Relaxed point defects in Sr9Tl10O14 (C2/m)

Each is one defect in a periodic cell, named by the atoms that it adds and removes. Nearby atoms may have rearranged, and its site needn't be the most stable one. Unless it was free, the lattice is the bulk crystal's, which may come from another functional.

Tl in place of one O atom (O41Sr27Tl31, charge -2, atomic moments summing to 0.5 μB), loosely relaxed in r2SCAN+rVV10:
99
Lattice="0 -10.7172 0 11.6126 -5.3586 0.08 -3.0749 0 15.7874" pbc="T T T"
Sr 0.009 -10.714 0.001
Sr 11.607 -12.512 0.09
Sr 11.603 -8.917 0.09
O 2.388 -10.716 0.8
O 2.376 -7.159 0.818
O 2.374 -3.55 0.817
Tl 8.594 -14.306 0.985
Tl 8.585 -10.716 0.977
Tl 8.599 -7.12 0.981
Tl 4.893 -10.711 1.534
Tl 4.87 -7.149 1.507
Tl 4.868 -3.573 1.506
O 11.096 -14.295 1.797
O 11.1 -10.714 1.767
O 11.099 -7.131 1.799
Sr 1.889 -8.942 2.482
Sr 1.882 -5.357 2.475
Sr 1.89 -1.771 2.482
O 4.259 -5.357 3.244
O 4.259 -12.496 3.255
O 4.254 -8.935 3.256
Tl 10.479 -12.487 3.455
Tl 10.481 -8.939 3.452
Tl 10.489 -5.354 3.521
Tl 6.833 -12.502 4.007
Tl 6.844 -8.917 4.014
Tl 6.799 -5.362 4.019
O 1.326 -7.154 4.201
O 1.33 -3.57 4.201
O 1.351 -10.718 4.252
Sr 3.801 -7.138 4.935
Sr 3.804 -3.577 4.934
Sr 3.815 -10.715 4.953
O 6.216 -10.718 5.723
O 6.121 -7.148 5.68
O 6.126 -3.569 5.677
Sr 0.797 -8.826 5.928
Sr 0.803 -1.897 5.926
Sr 0.775 -5.361 5.97
Tl 8.835 -7.376 6.45
Tl 8.805 -14.092 6.454
Tl 8.752 -10.725 6.583
O 3.18 -12.474 6.679
O 3.179 -8.958 6.678
O 3.252 -5.356 6.655
Sr 5.742 -12.513 7.412
Sr 5.742 -8.924 7.41
Sr 5.776 -5.359 7.39
O 0.51 -7.093 7.606
O 0.51 -3.628 7.601
Tl -1.009 -10.734 7.933
O 8.055 -5.337 8.142
O 8.04 -12.458 8.196
O 8.038 -8.97 8.194
Sr 2.771 -10.719 8.502
Sr 2.771 -7.138 8.458
Sr 2.767 -3.578 8.461
O 5.233 -10.718 9.159
O 5.304 -7.14 9.17
O 5.304 -3.578 9.173
Tl -0.244 -5.375 9.296
Tl -0.233 -8.501 9.673
Tl -0.257 -2.254 9.668
Sr 7.788 -14.288 9.837
Sr 7.784 -7.131 9.826
Sr 7.753 -10.71 9.887
O 2.414 -8.956 10.147
O 2.32 -5.363 10.141
O 2.421 -12.48 10.156
Sr 4.745 -12.518 10.92
Sr 4.74 -8.918 10.92
Sr 4.727 -5.358 10.906
O 7.22 -12.496 11.627
O 7.216 -8.923 11.622
O 7.227 -5.354 11.604
Tl 1.714 -10.726 11.812
Tl 1.609 -7.087 11.866
Tl 1.611 -3.634 11.864
Tl -1.907 -10.727 12.341
Tl -1.952 -7.104 12.411
Tl -1.957 -3.618 12.41
O 4.28 -10.718 12.607
O 4.333 -7.142 12.611
O 4.339 -3.576 12.614
Sr 6.694 -14.299 13.352
Sr 6.66 -10.716 13.377
Sr 6.69 -7.134 13.351
O -2.552 -8.929 14.112
O -2.558 -1.782 14.117
O -2.627 -5.358 14.201
Tl 3.65 -12.53 14.296
Tl 3.653 -8.906 14.295
Tl 3.617 -5.356 14.259
Tl -0.072 -8.932 14.817
Tl -0.077 -5.357 14.842
Tl -0.076 -1.782 14.816
O 6.161 -12.517 15.06
O 6.158 -8.917 15.059
O 6.189 -5.359 15.066

Tl in place of one Sr atom (O42Sr26Tl31, charge +1), loosely relaxed in r2SCAN+rVV10:
99
Lattice="0 -10.7172 0 11.6126 -5.3586 0.08 -3.0749 0 15.7874" pbc="T T T"
O 2.389 -7.131 0.746
O 2.393 -3.585 0.748
O 2.381 -10.712 0.768
Tl 8.617 -10.721 0.989
Tl 8.626 -14.306 1.071
Tl 8.627 -7.131 1.061
Tl 4.902 -10.715 1.517
Tl 4.919 -7.148 1.545
Tl 4.923 -3.563 1.542
O 11.105 -14.278 1.746
O 11.102 -7.164 1.747
O 11.126 -10.719 1.756
Sr 1.92 -8.92 2.469
Sr 1.92 -5.361 2.47
Sr 1.915 -1.791 2.465
O 4.301 -12.509 3.236
O 4.307 -8.922 3.241
O 4.316 -5.355 3.25
Tl 10.551 -12.486 3.473
Tl 10.552 -8.946 3.474
Tl 10.564 -5.36 3.482
Tl 6.859 -12.5 4.036
Tl 6.869 -8.932 4.032
Tl 6.853 -5.359 4.042
O 1.358 -10.719 4.189
O 1.373 -7.143 4.206
O 1.378 -3.579 4.205
Sr 3.849 -10.721 4.936
Sr 3.851 -7.143 4.949
Sr 3.86 -3.569 4.952
O 6.255 -10.713 5.723
O 6.26 -7.134 5.728
O 6.265 -3.585 5.731
Sr 0.821 -8.93 5.967
Sr 0.811 -5.361 5.98
Sr 0.812 -1.789 5.961
Tl 8.802 -14.296 6.641
Tl 8.795 -7.149 6.646
O 3.255 -12.503 6.669
Tl 8.805 -10.724 6.652
O 3.264 -8.929 6.663
O 3.258 -5.355 6.68
Sr 5.767 -12.502 7.421
Sr 5.771 -8.932 7.428
Sr 5.764 -5.362 7.433
O 0.467 -10.719 7.644
O 0.467 -7.152 7.654
O 0.472 -3.566 7.653
O 8.067 -12.511 8.233
O 8.071 -8.928 8.233
O 8.067 -5.355 8.243
Sr 2.775 -10.71 8.436
Sr 2.765 -7.152 8.45
Sr 2.768 -3.567 8.458
O 5.29 -10.72 9.21
Tl -0.283 -8.923 9.197
O 5.288 -7.154 9.222
Tl -0.252 -5.351 9.231
O 5.294 -3.562 9.22
Tl -0.284 -1.784 9.199
Sr 7.725 -14.296 9.896
Sr 7.736 -10.717 9.9
Sr 7.721 -7.136 9.889
O 2.294 -5.363 10.148
O 2.286 -12.48 10.161
O 2.284 -8.95 10.164
Sr 4.69 -12.495 10.931
Sr 4.691 -8.94 10.927
Sr 4.689 -5.356 10.93
O 7.164 -12.444 11.714
O 7.167 -8.979 11.706
O 7.175 -5.36 11.665
Tl 1.587 -10.717 11.784
Tl 1.673 -7.149 11.846
Tl 1.677 -3.572 11.841
Tl -2.019 -10.721 12.389
Tl -1.991 -7.158 12.37
Tl -1.988 -3.568 12.368
O 4.228 -7.151 12.627
O 4.228 -3.57 12.627
O 4.447 -10.716 12.7
Tl 6.651 -10.72 13.324
Sr 6.607 -14.285 13.392
Sr 6.608 -7.154 13.395
O 8.868 -10.718 14.028
O -2.593 -8.926 14.07
O -2.595 -1.793 14.069
Tl 3.66 -12.483 14.348
Tl 3.659 -8.951 14.346
Tl 3.628 -5.359 14.333
Tl -0.06 -8.933 14.822
Tl -0.067 -1.779 14.825
Tl -0.013 -5.359 14.875
O 6.149 -12.391 14.977
O 6.156 -9.066 14.968
O 6.121 -5.361 15.119
Sr 8.527 -12.483 15.83
Sr 8.531 -8.95 15.831
Sr 8.535 -5.363 15.85

Tl in place of one Sr atom (O42Sr26Tl31, charge -1), loosely relaxed in r2SCAN+rVV10:
99
Lattice="0 -10.7172 0 11.6126 -5.3586 0.08 -3.0749 0 15.7874" pbc="T T T"
Sr 0.003 -7.138 0.01
Sr -0.001 -3.579 0.01
O 2.427 -10.717 0.698
O 2.403 -7.132 0.765
O 2.4 -3.576 0.762
Tl 8.641 -7.145 1.049
Tl 8.64 -14.295 1.051
Tl 8.633 -10.72 1.053
Tl 4.94 -10.716 1.515
Tl 4.902 -7.136 1.535
Tl 4.897 -3.575 1.533
O 11.134 -14.315 1.745
O 11.135 -7.122 1.748
O 11.126 -10.718 1.804
Sr 1.939 -8.959 2.437
Sr 1.939 -1.757 2.443
Sr 1.908 -5.356 2.52
O 4.326 -12.49 3.237
O 4.327 -8.934 3.239
O 4.308 -5.353 3.255
Tl 10.582 -12.505 3.523
Tl 10.578 -8.928 3.522
Tl 10.571 -5.357 3.474
Tl 6.842 -12.494 4.031
Tl 6.844 -8.938 4.029
Tl 6.851 -5.358 4.034
O 1.426 -7.268 4.096
O 1.422 -3.453 4.099
O 1.354 -10.716 4.202
Sr 3.806 -10.716 4.942
Sr 3.802 -7.133 4.956
Sr 3.8 -3.575 4.954
O 6.177 -10.714 5.715
O 6.246 -7.147 5.718
O 6.245 -3.568 5.721
Sr 0.791 -8.885 5.979
Tl 0.672 -5.355 5.973
Sr 0.793 -1.829 5.974
Tl 8.803 -14.284 6.645
Tl 8.774 -10.718 6.596
Tl 8.799 -7.155 6.644
O 3.246 -12.505 6.675
O 3.245 -8.922 6.673
O 3.345 -5.355 6.708
Sr 5.757 -12.504 7.416
Sr 5.755 -8.927 7.417
Sr 5.778 -5.359 7.421
O 0.457 -10.719 7.639
O 0.425 -7.272 7.807
O 0.426 -3.443 7.802
O 8.062 -12.513 8.218
O 8.06 -8.917 8.218
O 8.082 -5.356 8.219
Sr 2.754 -10.712 8.436
Sr 2.74 -7.127 8.432
Sr 2.74 -3.585 8.434
O 5.279 -10.718 9.197
O 5.286 -7.144 9.21
Tl -0.311 -5.356 9.19
O 5.286 -3.572 9.207
Tl -0.283 -8.976 9.268
Tl -0.284 -1.736 9.271
Sr 7.727 -14.287 9.896
Sr 7.725 -10.714 9.879
Sr 7.728 -7.142 9.893
O 2.299 -12.489 10.156
O 2.298 -8.943 10.158
O 2.284 -5.358 10.151
Sr 4.682 -12.504 10.912
Sr 4.68 -8.928 10.911
Sr 4.675 -5.357 10.914
O 7.164 -12.496 11.654
O 7.164 -8.931 11.653
O 7.159 -5.356 11.652
Tl 1.692 -10.715 11.845
Tl 1.677 -7.144 11.825
Tl 1.675 -3.573 11.823
Tl -2.007 -10.717 12.38
Tl -2.007 -7.134 12.38
Tl -2.007 -3.582 12.379
O 4.239 -10.718 12.628
O 4.234 -7.146 12.625
O 4.234 -3.571 12.626
Sr 6.628 -14.289 13.385
Sr 6.629 -10.716 13.394
Sr 6.628 -7.147 13.388
O -2.579 -8.906 14.078
O -2.584 -5.357 14.091
O -2.579 -1.808 14.078
Tl 3.633 -12.504 14.348
Tl 3.636 -8.929 14.348
Tl 3.631 -5.359 14.347
Tl -0.056 -8.911 14.805
Tl -0.07 -5.354 14.845
Tl -0.054 -1.798 14.801
O 6.146 -12.507 15.088
O 6.145 -8.933 15.089
O 6.145 -5.36 15.077
Sr 8.543 -5.359 15.829
